Relaxed structures: I4/mmm MoSi2(101) on R-3c NaNO3(0001)

6 cells of MoSi2(101) on 4 of NaNO3(0001), with [10-1] along [1-100]; the film is strained by +5.0% and +3.2% in the plane and −1.8% along its normal. The learned potential PET-MAD placed the film on the substrate, for up to three pairs of terminations. DFT then relaxed up to 6 Å on each side of the interface, with the rest of the substrate held and the rest of the film rigid, and the same atoms of each slab alone.

The interface (24 Mo, 28 N, 28 Na, 84 O and 48 Si atoms), relaxed in r2SCAN+rVV10:
212
Lattice="-7.5517 -4.36 0 5.0344 -8.7199 0 0 0 44.8" pbc="T T F"
O -1.306 -7.105 7.123
O -3.823 -2.745 7.123
O -2.838 -8.644 7.16
N -2.511 -7.435 7.19
O -5.356 -4.284 7.16
N -5.028 -3.075 7.19
O -0.884 -10.921 7.316
O -3.401 -6.561 7.316
Na -0.215 -8.878 8.202
Na -2.733 -4.518 8.202
Na -2.294 -12.879 8.403
Na -4.811 -8.519 8.403
O 3.145 -9.063 9.351
O 0.628 -4.703 9.351
N 2.519 -10.14 9.523
O 0.612 -6.869 9.511
N 0.002 -5.78 9.523
O -1.905 -2.509 9.511
O -3.778 -10.181 9.684
O 1.287 -10.105 9.708
O -6.295 -5.821 9.684
O -1.23 -5.746 9.708
N -2.535 -10.157 9.845
N -5.052 -5.797 9.845
O -1.923 -9.072 9.875
O -4.44 -4.712 9.875
O -1.913 -11.232 9.975
O -4.43 -6.872 9.975
Na 2.481 -7.324 10.968
Na -0.036 -2.964 10.968
Na 0.058 -11.558 11.149
Na -2.459 -7.198 11.149
O 1.869 -5.455 12.325
O -0.648 -1.095 12.325
O -3.815 -8.716 12.427
O 1.28 -8.731 12.41
N 5.004 -8.727 12.398
O 4.365 -7.654 12.442
O -0.574 -7.616 12.431
O -6.332 -4.356 12.427
O -1.237 -4.371 12.41
N 2.487 -4.367 12.398
O -3.091 -3.256 12.431
O 1.848 -3.294 12.442
O -0.611 -9.777 12.504
N 0.03 -8.708 12.454
O -3.128 -5.417 12.504
N -2.487 -4.348 12.454
Na -2.517 -10.173 13.797
Na -5.035 -5.813 13.797
Na 0 -5.813 13.797
Na -2.517 -1.453 13.797
O -1.258 -11.627 15.127
O 0.629 -10.537 15.127
O -1.888 -8.356 15.127
O 3.146 -8.356 15.127
O -3.776 -7.267 15.127
N -2.517 -7.267 15.127
O 1.259 -7.267 15.127
N 2.517 -7.267 15.127
O -1.888 -6.177 15.127
O 3.146 -6.177 15.127
O -4.405 -3.996 15.127
O 0.629 -3.996 15.127
N -5.034 -2.907 15.127
O -1.258 -2.907 15.127
N 0 -2.907 15.127
O 0.629 -1.817 15.127
Na 0 -8.72 16.457
Na -2.517 -4.36 16.457
Na 2.517 -4.36 16.457
Na 0 0 16.457
O -3.146 -11.263 17.787
N -2.517 -10.173 17.787
O -1.259 -10.173 17.787
O -3.146 -9.084 17.787
O 1.888 -9.084 17.787
O -5.664 -6.903 17.787
O -0.629 -6.903 17.787
N -5.035 -5.813 17.787
O -3.776 -5.813 17.787
N 0 -5.813 17.787
O 1.258 -5.813 17.787
O -5.664 -4.724 17.787
O -0.629 -4.724 17.787
O -3.146 -2.543 17.787
N -2.517 -1.453 17.787
O -1.259 -1.453 17.787
Na -2.517 -7.267 19.116
Na 2.517 -7.267 19.116
Na -5.034 -2.907 19.116
Na 0 -2.907 19.116
O -1.992 -11.964 20.286
O 0.696 -9.808 20.372
O -1.179 -8.719 20.423
N 0.07 -8.729 20.448
N 4.98 -8.699 20.442
O -3.77 -4.373 20.442
O -4.4 -9.735 20.5
N -5.051 -8.666 20.497
O -4.462 -7.565 20.453
O -1.917 -5.493 20.497
N -2.522 -4.397 20.487
O 1.244 -4.341 20.542
O -1.869 -3.328 20.524
O 0.602 -1.043 20.489
O 3.73 -8.727 20.552
O 0.703 -7.653 20.556
Na -2.394 -10.182 21.803
Na -0.043 -5.84 21.82
Na -5.076 -5.702 21.934
Na -2.522 -1.532 21.86
O -5.931 -3.598 22.809
O -0.276 -10.248 22.936
N 0.009 -11.466 22.955
O -3.14 -8.327 23.005
O 3.589 -6.867 23.131
O -3.83 -3.104 23.086
N -2.539 -7.245 23.167
O -3.179 -6.172 23.211
O 1.316 -2.909 23.249
O -1.292 -7.231 23.284
N 0.07 -3.006 23.292
O -0.645 -1.979 23.265
N 2.481 -7.391 23.352
O 1.446 -6.694 23.401
O -0.467 -4.137 23.379
O 2.409 -8.624 23.589
Na 2.582 -4.723 24.13
Na 4.765 -8.651 24.319
Na -2.513 -4.373 24.538
Na 0.167 -8.562 24.57
N -1.955 -10.423 25.248
N -5.111 -4.77 25.28
O -2.948 -11.143 25.821
O -6.293 -5.191 25.788
O -1.163 -9.894 26.07
O -4.343 -4.26 26.13
O 2.126 -5.3 26.194
O -3.971 -7.457 26.667
Si 2.214 -3.907 27.002
Si -3.259 -11.232 27.538
Si 1.515 -10.311 27.452
Si -0.314 -7.382 27.506
Si -6.674 -5.377 27.492
Si -1.792 -4.583 27.509
Mo -0.986 -9.855 28.234
Mo -2.663 -6.88 28.21
Mo 3.586 -9.143 28.349
Mo 1.918 -6.22 28.288
Mo -4.335 -4.007 28.263
Mo 0.235 -3.286 28.377
Si -1.681 -12.2 29.151
Si -3.42 -9.294 29.154
Si 1.187 -8.542 29.174
Si -5.112 -6.35 29.242
Si -2.188 -2.764 29.193
Si -0.465 -5.654 29.267
Si -1.289 -8.046 30.115
Si -2.944 -5.148 30.132
Si 1.695 -4.433 30.121
Si 0.4 -10.946 30.157
Si 3.317 -7.32 30.161
Si -0.023 -1.512 30.191
Mo -2.03 -10.411 31.115
Mo -3.71 -7.521 31.13
Mo -5.377 -4.597 31.139
Mo 2.585 -9.693 31.16
Mo 0.904 -6.796 31.167
Mo -0.772 -3.885 31.181
Si 0.148 -9.163 32.106
Si 4.774 -8.426 32.106
Si -1.538 -6.263 32.114
Si 3.087 -5.532 32.105
Si -3.203 -3.347 32.109
Si 1.414 -2.628 32.111
Si -0.658 -11.567 33.066
Si -2.336 -8.661 33.066
Si 2.279 -7.934 33.066
Si -4.014 -5.754 33.066
Si 0.601 -5.027 33.066
Si -1.077 -2.121 33.066
Mo -3.087 -11.033 34.02
Mo 1.528 -10.306 34.02
Mo -4.765 -8.126 34.02
Mo -0.151 -7.4 34.02
Mo -6.444 -5.22 34.02
Mo -1.829 -4.493 34.02
Si -0.907 -9.775 35.036
Si 3.708 -9.048 35.036
Si -2.585 -6.869 35.036
Si 2.03 -6.142 35.036
Si -4.263 -3.962 35.036
Si 0.352 -3.235 35.036
Si -1.729 -12.191 35.982
Si -3.407 -9.284 35.982
Si 1.208 -8.558 35.982
Si -5.085 -6.378 35.982
Si -0.47 -5.651 35.982
Si -2.148 -2.745 35.982
Mo 0.497 -10.907 36.874
Mo -1.182 -8 36.874
Mo 3.433 -7.274 36.874
Mo -2.86 -5.094 36.874
Mo 1.755 -4.367 36.874
Mo 0.077 -1.46 36.874
Si -1.898 -10.352 37.633
Si 2.717 -9.626 37.633
Si -3.576 -7.446 37.633
Si 1.038 -6.719 37.633
Si -5.255 -4.539 37.633
Si -0.64 -3.812 37.633

The slab of R-3c NaNO3(0001) alone (28 N, 28 Na and 84 O atoms), relaxed in r2SCAN+rVV10:
140
Lattice="-7.5517 -4.36 0 5.0344 -8.7199 0 0 0 32" pbc="T T F"
O -2.838 -8.644 6.708
N -2.511 -7.435 6.738
O -1.306 -7.105 6.671
O -5.356 -4.284 6.708
N -5.028 -3.075 6.738
O -3.823 -2.745 6.671
O -0.884 -10.921 6.864
O -3.401 -6.561 6.864
Na -0.215 -8.878 7.751
Na -2.733 -4.518 7.751
Na -2.294 -12.879 7.951
Na -4.811 -8.519 7.951
O 3.145 -9.063 8.899
O 0.628 -4.703 8.899
N 2.519 -10.14 9.071
O 0.612 -6.869 9.059
N 0.002 -5.78 9.071
O -1.905 -2.509 9.059
O -3.778 -10.181 9.232
O -6.295 -5.821 9.232
O 1.287 -10.105 9.256
O -1.23 -5.746 9.256
N -2.535 -10.157 9.393
O -1.923 -9.072 9.423
N -5.052 -5.797 9.393
O -4.44 -4.712 9.423
O -1.913 -11.232 9.524
O -4.43 -6.872 9.524
Na 2.481 -7.324 10.516
Na -0.036 -2.964 10.516
Na 0.058 -11.558 10.697
Na -2.459 -7.198 10.697
N 5.004 -8.727 11.946
O 1.869 -5.455 11.873
N 2.487 -4.367 11.946
O -0.648 -1.095 11.873
O -3.815 -8.716 11.976
N 0.03 -8.708 12.002
O 1.28 -8.731 11.958
O 4.365 -7.654 11.99
O -0.574 -7.616 11.979
O -6.332 -4.356 11.976
O -1.237 -4.371 11.958
N -2.487 -4.348 12.002
O -3.091 -3.256 11.979
O 1.848 -3.294 11.99
O -0.611 -9.777 12.053
O -3.128 -5.417 12.053
Na -2.517 -10.173 13.345
Na -5.035 -5.813 13.345
Na 0 -5.813 13.345
Na -2.517 -1.453 13.345
O -1.258 -11.627 14.675
O 0.629 -10.537 14.675
O -1.888 -8.356 14.675
O 3.146 -8.356 14.675
O -3.776 -7.267 14.675
N -2.517 -7.267 14.675
O 1.259 -7.267 14.675
N 2.517 -7.267 14.675
O -1.888 -6.177 14.675
O 3.146 -6.177 14.675
O -4.405 -3.996 14.675
O 0.629 -3.996 14.675
N -5.034 -2.907 14.675
O -1.258 -2.907 14.675
N 0 -2.907 14.675
O 0.629 -1.817 14.675
Na 0 -8.72 16.005
Na -2.517 -4.36 16.005
Na 2.517 -4.36 16.005
Na 0 0 16.005
O -3.146 -11.263 17.335
N -2.517 -10.173 17.335
O -1.259 -10.173 17.335
O -3.146 -9.084 17.335
O 1.888 -9.084 17.335
O -5.664 -6.903 17.335
O -0.629 -6.903 17.335
N -5.035 -5.813 17.335
O -3.776 -5.813 17.335
N 0 -5.813 17.335
O 1.258 -5.813 17.335
O -5.664 -4.724 17.335
O -0.629 -4.724 17.335
O -3.146 -2.543 17.335
N -2.517 -1.453 17.335
O -1.259 -1.453 17.335
Na -2.517 -7.267 18.665
Na 2.517 -7.267 18.665
Na -5.034 -2.907 18.665
Na 0 -2.907 18.665
O -1.919 -12.005 19.929
O -4.438 -7.65 19.929
O 0.692 -9.776 19.98
O -1.206 -8.727 20.013
N 0.045 -8.707 20.049
O 3.756 -8.722 20.022
N 5.008 -8.728 19.984
O 3.112 -5.455 20.004
O -1.825 -5.415 19.979
O -3.722 -4.365 20.013
O 1.238 -4.359 20.023
N 2.489 -4.371 19.985
N -2.472 -4.347 20.048
O 0.592 -1.097 20.005
O 0.66 -7.617 20.152
O -1.858 -3.258 20.151
Na -2.567 -10.232 21.29
Na -5.084 -5.871 21.288
Na 2.549 -10.1 21.497
Na 0.032 -5.74 21.497
O -0.561 -10.532 22.421
O -3.077 -6.167 22.421
O -3.145 -8.334 22.517
O -5.665 -3.971 22.513
N -2.497 -7.266 22.558
N -5.011 -2.908 22.558
O 3.752 -7.355 22.697
O -1.256 -7.29 22.739
O 1.236 -2.993 22.695
O -3.77 -2.93 22.74
N 2.52 -7.287 22.899
O 1.939 -6.182 22.915
N 0.003 -2.929 22.899
O -0.577 -1.823 22.913
O 1.867 -8.349 23.082
O -0.652 -3.99 23.082
Na -0.24 -8.92 24.058
Na -2.758 -4.559 24.06
Na -2.288 -12.9 24.23
Na -4.807 -8.538 24.23
O -1.598 -10.804 25.063
O -4.113 -6.442 25.064
N -2.547 -9.99 25.198
O -2.309 -8.759 25.225
N -5.067 -5.634 25.202
O -4.829 -4.404 25.225
O -3.722 -10.407 25.286
O -6.241 -6.054 25.285

The strained slab of I4/mmm MoSi2(101) alone (24 Mo and 48 Si atoms), relaxed in r2SCAN+rVV10:
72
Lattice="-7.5517 -4.36 0 5.0344 -8.7199 0 0 0 24" pbc="T T F"
Si -3.256 -11.117 6.878
Si 1.359 -10.391 6.878
Si -4.934 -8.211 6.878
Si -0.319 -7.484 6.878
Si -6.612 -5.304 6.878
Si -1.997 -4.577 6.878
Mo -1.024 -9.829 7.729
Mo 3.591 -9.102 7.729
Mo -2.702 -6.922 7.729
Mo 1.913 -6.196 7.729
Mo -4.381 -4.016 7.729
Mo 0.234 -3.289 7.729
Si -1.744 -12.182 8.595
Si -3.422 -9.275 8.595
Si 1.193 -8.549 8.595
Si -5.1 -6.369 8.595
Si -0.485 -5.642 8.595
Si -2.163 -2.736 8.595
Si 0.388 -10.951 9.552
Si -1.29 -8.045 9.552
Si 3.325 -7.318 9.552
Si -2.969 -5.138 9.552
Si 1.646 -4.412 9.552
Si -0.032 -1.505 9.552
Mo -2.053 -10.423 10.573
Mo 2.562 -9.696 10.573
Mo -3.731 -7.516 10.573
Mo 0.884 -6.79 10.573
Mo -5.409 -4.61 10.573
Mo -0.794 -3.883 10.573
Si 0.131 -9.162 11.511
Si 4.746 -8.435 11.511
Si -1.547 -6.255 11.511
Si 3.068 -5.529 11.511
Si -3.225 -3.349 11.511
Si 1.39 -2.622 11.511
Si -0.675 -11.564 12.474
Si -2.353 -8.657 12.474
Si 2.262 -7.931 12.474
Si -4.031 -5.751 12.474
Si 0.584 -5.024 12.474
Si -1.094 -2.117 12.474
Mo -3.104 -11.03 13.429
Mo 1.511 -10.303 13.429
Mo -4.782 -8.123 13.429
Mo -0.168 -7.396 13.429
Mo -6.461 -5.216 13.429
Mo -1.846 -4.49 13.429
Si -0.924 -9.772 14.445
Si 3.691 -9.045 14.445
Si -2.602 -6.865 14.445
Si 2.013 -6.138 14.445
Si -4.28 -3.958 14.445
Si 0.335 -3.232 14.445
Si -1.746 -12.188 15.391
Si -3.424 -9.281 15.391
Si 1.191 -8.555 15.391
Si -5.102 -6.375 15.391
Si -0.487 -5.648 15.391
Si -2.165 -2.741 15.391
Mo 0.48 -10.903 16.283
Mo -1.199 -7.997 16.283
Mo 3.416 -7.27 16.283
Mo -2.877 -5.09 16.283
Mo 1.738 -4.364 16.283
Mo 0.06 -1.457 16.283
Si -1.915 -10.349 17.042
Si 2.7 -9.622 17.042
Si -3.594 -7.442 17.042
Si 1.021 -6.715 17.042
Si -5.272 -4.535 17.042
Si -0.657 -3.809 17.042
